Relaxed structures from a DFT study of an O vacancy near the interface of Al2O3 on Si(001)

They can include metastable forms and reference structures, such as a clean host or a free molecule. Learned potentials proposed many of the starting structures, and made any amorphous part.

A periodic cell (Al54H4O92Si104), relaxed in HSE06:
254
Lattice="10.8885 0 0 0 10.8885 0 0.0498 0.3116 31.9149" pbc="T T T"
O 9.689 1.713 0.006
O 4.056 7.028 0.031
O 1.421 4.224 0.095
Si 0.208 5.275 0.543
Si 6.028 10.428 0.492
Si 10.679 0.495 0.649
Si 5.137 5.907 0.555
Si 7.759 8.767 0.648
Si 8.412 2.602 0.724
Si 2.534 3.163 0.702
Si 3.05 8.206 0.652
Si 1.396 6.939 1.79
Si 6.836 6.973 1.849
Si 6.886 1.297 1.897
Si 9.523 9.709 1.873
Si 1.423 1.537 1.98
Si 9.614 4.17 1.988
Si 4.12 4.301 1.964
Si 4.315 9.641 1.956
Si 2.853 0.125 3.215
Si 5.533 2.819 3.167
Si 8.213 5.591 3.206
Si 0.059 8.312 3.157
Si 2.73 5.643 3.295
Si 8.235 0.103 3.377
Si 0.05 2.84 3.387
Si 5.543 8.258 3.365
Si 4.162 1.515 4.594
Si 6.861 4.206 4.564
Si 9.582 6.967 4.569
Si 1.433 9.661 4.551
Si 9.579 1.484 4.71
Si 1.427 4.241 4.668
Si 4.118 6.943 4.67
Si 6.895 9.617 4.714
Si 0.092 0.11 5.975
Si 5.505 0.145 5.986
Si 2.799 2.858 5.981
Si 8.205 2.881 5.993
Si 0.044 5.611 5.974
Si 5.501 5.553 5.959
Si 2.763 8.325 5.979
Si 8.263 8.272 6.027
Si 1.43 1.489 7.339
Si 4.152 4.215 7.337
Si 9.578 4.241 7.341
Si 6.863 6.91 7.343
Si 1.414 6.961 7.347
Si 4.128 9.674 7.342
Si 6.861 1.509 7.359
Si 9.623 9.66 7.351
Si 2.773 0.131 8.712
Si 8.251 0.141 8.693
Si 0.049 2.855 8.686
Si 5.496 2.874 8.707
Si 2.792 5.584 8.683
Si 8.225 5.58 8.718
Si 0.072 8.318 8.718
Si 5.5 8.299 8.685
Si 4.135 1.503 10.041
Si 1.418 4.224 10.03
Si 6.881 9.661 10.037
Si 9.586 1.502 10.088
Si 6.865 4.221 10.073
Si 4.15 6.935 10.066
Si 9.581 6.975 10.055
Si 1.411 9.671 10.097
Si 5.538 0.171 11.364
Si 2.757 2.843 11.386
Si 8.193 2.851 11.442
Si 0.06 5.607 11.368
Si 5.549 5.608 11.44
Si 2.777 8.287 11.421
Si 8.224 8.316 11.437
Si 0.044 0.136 11.474
Si 4.172 4.175 12.691
Si 9.555 4.288 12.706
Si 4.197 9.682 12.672
Si 1.414 1.518 12.811
Si 6.841 1.48 12.836
Si 1.394 6.928 12.781
Si 9.531 9.68 12.849
Si 6.915 6.963 12.853
Si 2.831 5.514 14.009
Si 10.85 2.938 14.059
Si 5.539 8.418 14.102
Si 2.87 10.993 14.056
Si 5.46 2.863 14.163
Si 8.289 5.57 14.222
Si 10.887 8.272 14.159
Si 8.16 0.146 14.273
Si 4.163 6.964 15.261
Si 1.443 4.192 15.363
Si 1.45 9.672 15.351
Si 9.504 1.656 15.52
Si 6.844 4.196 15.527
Si 4.104 1.48 15.554
Si 9.605 6.945 15.68
Si 6.772 9.69 15.713
Si 0.473 0.603 16.396
Si 2.158 2.286 16.566
Si 5.708 5.902 16.644
Si 2.679 8.134 16.605
Si 0.521 5.807 16.76
Si 7.959 2.73 17.045
Si 7.98 8.11 17.019
Si 5.597 0.445 17.089
O 1.573 7.021 17.13
O 6.86 6.918 17.27
O 6.969 1.389 17.501
H 0.161 0.303 17.821
H 4.94 5.341 17.771
O 3.587 8.715 17.79
O 2.175 2.362 18.225
O 0.437 5.052 18.21
O 8.524 8.766 18.38
O 8.281 3.354 18.472
O 5.184 0.402 18.717
Al 1.603 0.865 19.293
Al 1.054 3.635 19.256
O 1.489 10.044 19.288
Al 7.016 0.903 19.411
Al 3.716 8.277 19.452
O 8.771 0.618 19.606
O 2.486 4.672 19.621
O 5.412 7.617 19.62
O 0.329 2.061 19.671
O 5.379 4.717 19.842
Al 1.149 6.049 19.771
O 7.899 5.615 19.868
Al 8.631 9.64 19.924
O 2.232 7.482 19.992
Al 6.238 6.158 20.065
O 10.678 7.204 20.099
Al 7.634 3.781 20.153
O 6.571 2.312 20.314
O 6.893 10.168 20.284
Al 4.433 0.235 20.406
Al 0.844 8.786 20.351
O 2.89 1.082 20.504
Al 9.822 1.611 20.626
Al 3.884 4.436 20.613
O 0.264 4.677 20.585
Al 9.107 6.633 20.708
O 4.271 9.428 20.675
O 10.155 9.626 20.793
Al 6.004 8.739 20.962
O 8.058 8.11 21.074
O 9.058 3.135 21.165
O 4.13 3.045 21.665
O 6.097 6.613 21.805
O 5.226 0.748 21.912
O 10.621 0.931 22.021
O 3.39 5.503 22.04
Al 2.807 1.913 22.071
Al 5.848 2.513 22.079
O 6.925 4.063 22.065
O 1.361 9.206 22.105
Al 10.432 4.44 22.161
O 9.078 5.695 22.235
O 1.535 3.127 22.41
Al 10.63 10.037 22.5
O 6.181 9.159 22.727
Al 4.644 6.479 22.77
O 7.351 1.683 22.917
Al 8.192 8.441 22.875
Al 6.647 10.947 22.92
Al 8.317 3.13 22.987
Al 2.165 4.653 23.021
O 0.704 5.604 23.084
Al 7.209 5.581 23.106
O 9.979 8.306 23.167
O 8.326 10.211 23.215
O 2.162 0.882 23.323
O 3.961 7.976 23.258
O 10.063 3.156 23.439
Al 2.402 8.769 23.409
Al 0.413 1.784 23.514
O 7.63 7.157 23.95
O 5.303 2.763 24.018
O 5.477 5.587 24.003
Al 10.869 6.995 23.962
O 10.717 10.83 24.217
O 7.952 4.372 24.32
Al 4.955 9.209 24.262
O 2.983 4.183 24.5
O 5.704 10.857 24.496
O 1.436 7.851 24.576
O 3.182 9.763 24.71
Al 4.76 4.234 24.756
Al 9.114 10.439 24.8
Al 2.177 0.452 25.079
Al 5.132 1.461 25.16
O 1.055 2.043 25.289
O 10.208 6.179 25.374
Al 8.812 5.101 25.637
Al 7.379 7.709 25.632
O 5.694 8.333 25.632
O 3.469 1.579 25.687
O 8.592 8.995 25.671
Al 2.326 3.127 25.859
O 8.415 0.505 26.107
Al 1.962 8.478 26.191
O 1.434 10.255 26.428
O 4.507 4.448 26.532
O 7.649 6.145 26.472
O 5.912 2.105 26.641
O 1.77 4.886 26.656
O 3.443 7.499 26.744
O 9.786 4.331 26.91
Al 0.173 5.79 26.976
Al 3.318 5.766 27.005
Al 7.51 1.566 27.209
O 0.777 7.554 27.187
Al 8.2 9.87 27.287
Al 5.186 8.232 27.402
O 2.798 2.921 27.702
O 7.233 8.394 27.662
Al 0.396 10.924 27.72
Al 4.784 2.964 27.752
O 9.92 9.785 27.901
Al 9.4 2.956 27.951
Al 7.596 6.697 28.183
O 10.602 1.58 28.294
O 5.624 6.707 28.329
O 4.714 9.577 28.335
O 7.114 11.047 28.25
O 9.423 6.909 28.493
Al 10.594 8.198 28.453
Al 1.838 4.243 28.692
O 0.461 5.29 28.737
O 3.211 5.398 28.802
O 4.457 1.472 28.86
Al 2.713 1.61 28.944
O 1.802 11.008 28.921
O 5.545 3.953 29.058
Al 5.52 10.876 29.107
O 7.893 5.391 29.415
Al 4.83 5.587 29.361
O 9.754 3.506 29.636
Al 9.767 5.4 29.617
O 1.612 2.787 29.806
O 0.485 8.679 29.867
Al 10.827 2.141 30.057
Al 6.826 4.321 30.24
Al 1.383 10.001 30.349
O 5.743 10.946 30.849
O 0.399 0.521 31.011
O 5.595 5.526 30.987
O 10.23 5.957 31.206
H 8.226 8.681 31.188
H 3.356 2.838 31.515
O 7.498 3.408 31.462
O 2.598 9.561 31.455

A periodic cell (Al54H4O92Si104, charge +1, net moment 1 μB), relaxed in HSE06:
254
Lattice="10.8885 0 0 0 10.8885 0 0.0498 0.3116 31.9149" pbc="T T T"
O 1.373 4.198 0.037
O 9.484 1.653 0.113
O 3.95 7.137 0.098
Si 0.156 5.245 0.482
Si 5.054 5.987 0.515
Si 5.992 10.423 0.534
Si 10.554 0.507 0.594
Si 8.223 2.603 0.678
Si 2.495 3.16 0.674
Si 7.698 8.758 0.692
Si 2.949 8.265 0.761
Si 1.297 6.929 1.792
Si 6.757 1.333 1.925
Si 1.349 1.528 1.908
Si 9.491 4.186 1.904
Si 4.061 4.341 1.92
Si 6.737 6.988 1.875
Si 9.477 9.708 1.871
Si 4.261 9.682 2.007
Si 2.773 0.164 3.216
Si 5.422 2.855 3.179
Si 8.145 5.61 3.19
Si 10.871 8.307 3.171
Si 10.853 2.86 3.306
Si 2.66 5.643 3.277
Si 8.175 0.133 3.353
Si 5.493 8.289 3.396
Si 1.374 9.668 4.543
Si 4.073 1.546 4.607
Si 1.344 4.242 4.633
Si 6.801 4.218 4.553
Si 9.506 6.972 4.576
Si 9.528 1.508 4.679
Si 4.05 6.952 4.659
Si 6.848 9.651 4.72
Si 5.444 5.568 5.949
Si 0.035 0.129 5.957
Si 5.444 0.173 5.981
Si 2.716 2.883 5.982
Si 8.153 2.894 5.977
Si 10.872 5.616 5.962
Si 2.707 8.336 5.975
Si 8.204 8.293 6.031
Si 1.37 1.498 7.338
Si 4.095 4.231 7.328
Si 9.526 4.248 7.335
Si 6.806 6.923 7.34
Si 1.361 6.967 7.337
Si 4.08 9.685 7.335
Si 9.576 9.677 7.345
Si 6.812 1.525 7.351
Si 2.728 0.144 8.705
Si 8.205 0.155 8.688
Si 5.449 2.891 8.698
Si 10.887 2.866 8.687
Si 2.746 5.599 8.68
Si 8.18 5.593 8.71
Si 0.028 8.331 8.71
Si 5.452 8.314 8.685
Si 4.098 1.512 10.034
Si 1.378 4.232 10.028
Si 9.543 6.984 10.049
Si 6.844 9.671 10.035
Si 9.545 1.51 10.089
Si 6.826 4.231 10.067
Si 4.11 6.945 10.065
Si 1.374 9.678 10.092
Si 5.506 0.183 11.362
Si 2.726 2.852 11.384
Si 8.158 2.863 11.441
Si 0.026 5.619 11.367
Si 5.518 5.618 11.437
Si 2.742 8.299 11.421
Si 8.192 8.325 11.435
Si 10.901 0.145 11.472
Si 4.148 4.18 12.689
Si 9.528 4.294 12.707
Si 4.171 9.689 12.669
Si 1.391 1.521 12.811
Si 6.818 1.486 12.836
Si 1.365 6.936 12.782
Si 9.508 9.683 12.848
Si 6.89 6.968 12.852
Si 2.815 5.527 14.004
Si 10.834 2.948 14.057
Si 5.516 8.424 14.099
Si 2.849 10.993 14.059
Si 5.444 2.871 14.162
Si 8.268 5.578 14.226
Si 10.867 8.281 14.168
Si 8.146 0.151 14.273
Si 4.146 6.971 15.265
Si 1.437 4.199 15.359
Si 1.437 9.671 15.368
Si 9.5 1.657 15.521
Si 6.827 4.201 15.534
Si 4.104 1.475 15.551
Si 9.593 6.945 15.691
Si 6.767 9.678 15.71
Si 0.477 0.617 16.405
Si 2.168 2.293 16.556
Si 5.691 5.909 16.647
Si 2.671 8.135 16.622
Si 0.522 5.812 16.758
Si 7.96 2.732 17.032
Si 7.966 8.101 17.033
Si 5.605 0.43 17.078
O 1.573 7.02 17.192
O 6.842 6.911 17.324
O 6.975 1.382 17.508
H 0.187 0.343 17.846
H 4.902 5.365 17.77
O 3.587 8.72 17.809
O 2.211 2.364 18.23
O 0.452 5.045 18.214
O 8.502 8.758 18.411
O 8.284 3.329 18.481
O 5.227 0.371 18.736
Al 1.109 3.64 19.228
Al 1.63 0.872 19.273
O 1.508 10.051 19.326
Al 7.046 0.897 19.381
Al 3.739 8.288 19.462
O 8.808 0.605 19.596
O 2.549 4.687 19.581
O 5.436 7.623 19.642
O 0.373 2.078 19.688
Al 1.196 6.062 19.717
O 5.476 4.695 19.841
O 7.956 5.618 19.851
Al 8.671 9.643 19.932
Al 6.299 6.171 20.014
O 2.27 7.49 20.037
Al 7.626 3.785 20.125
O 10.721 7.214 20.08
O 6.603 2.284 20.324
Al 4.466 0.229 20.403
Al 0.877 8.785 20.365
O 6.941 10.197 20.37
O 2.915 1.066 20.519
Al 9.849 1.619 20.594
Al 3.946 4.433 20.562
O 0.344 4.693 20.585
Al 9.154 6.64 20.67
O 4.305 9.426 20.705
O 10.179 9.601 20.846
Al 6.038 8.74 20.964
O 8.115 8.11 21.084
O 9.105 3.153 21.161
O 4.169 3.055 21.647
O 6.176 6.594 21.792
O 5.22 0.748 21.943
O 10.636 0.915 22.004
O 6.961 4.054 22.042
O 3.448 5.488 22.01
Al 2.872 1.911 22.067
Al 5.886 2.503 22.058
Al 10.463 4.451 22.123
O 1.405 9.216 22.147
O 9.129 5.72 22.22
O 1.559 3.107 22.381
Al 10.671 10.036 22.534
Al 4.716 6.435 22.741
O 6.256 9.145 22.73
O 7.408 1.666 22.888
Al 8.352 3.126 22.934
Al 8.278 8.465 22.86
Al 6.699 10.937 22.863
Al 2.213 4.638 22.973
O 0.751 5.588 23.078
Al 7.278 5.597 23.063
O 4.056 7.928 23.256
O 10.051 8.329 23.266
O 8.397 10.23 23.262
O 2.15 0.973 23.399
Al 0.465 1.81 23.396
O 10.106 3.146 23.445
Al 2.499 8.711 23.379
O 5.359 2.721 23.986
O 5.546 5.568 23.997
Al 0.075 6.978 23.968
O 7.723 7.202 23.955
O 8.012 4.381 24.249
Al 5.062 9.176 24.239
O 10.765 10.921 24.272
O 3.03 4.128 24.438
O 5.824 10.826 24.494
O 1.545 7.811 24.584
O 3.306 9.772 24.6
Al 4.808 4.196 24.694
Al 9.122 10.642 24.835
Al 2.3 0.331 25.06
Al 5.183 1.415 25.114
O 10.359 6.126 25.408
O 0.974 2.209 25.494
Al 8.94 5.041 25.543
O 3.496 1.541 25.636
Al 7.44 7.739 25.612
O 5.761 8.302 25.652
O 8.414 9.324 25.817
Al 2.503 3.182 25.915
O 8.887 1.201 25.989
Al 2.058 8.33 26.222
Al 10.331 2.308 26.432
O 7.81 6.138 26.366
O 1.562 10.131 26.405
O 4.564 4.223 26.472
O 6.011 1.949 26.608
O 9.836 3.957 26.59
O 2.019 4.885 26.72
O 3.523 7.432 26.764
Al 0.394 5.714 26.941
Al 7.587 1.523 27.238
Al 3.718 5.708 27.221
O 0.899 7.461 27.252
Al 5.203 8.084 27.398
Al 8.262 9.586 27.588
O 2.887 2.786 27.714
Al 4.866 2.801 27.745
O 7.268 8.169 27.806
Al 0.553 10.676 27.759
O 10.727 1.415 27.965
O 10.011 9.607 27.955
O 5.465 6.378 28.054
Al 7.757 6.494 28.095
O 7.284 10.946 28.183
O 4.864 9.454 28.338
O 9.545 6.746 28.412
O 0.46 5.011 28.616
Al 10.715 8.012 28.551
Al 1.97 4.137 28.695
O 4.494 1.316 28.821
O 5.861 3.677 28.941
O 3.443 5.098 28.926
Al 2.749 1.504 28.976
O 1.854 10.883 28.977
Al 5.563 10.773 29.149
O 7.938 5.212 29.252
Al 5.165 5.263 29.44
Al 9.8 5.192 29.54
O 9.505 3.308 29.617
Al 7.61 3.532 29.633
O 1.536 2.664 29.702
Al 10.735 2.055 29.755
O 0.561 8.599 29.926
Al 1.292 10.007 30.464
O 5.809 10.906 30.845
O 0.169 0.53 30.864
O 5.579 5.71 31.008
O 10.273 5.883 31.052
H 8.132 8.695 31.208
O 7.383 3.279 31.305
H 3.3 2.837 31.459
O 2.464 9.702 31.63
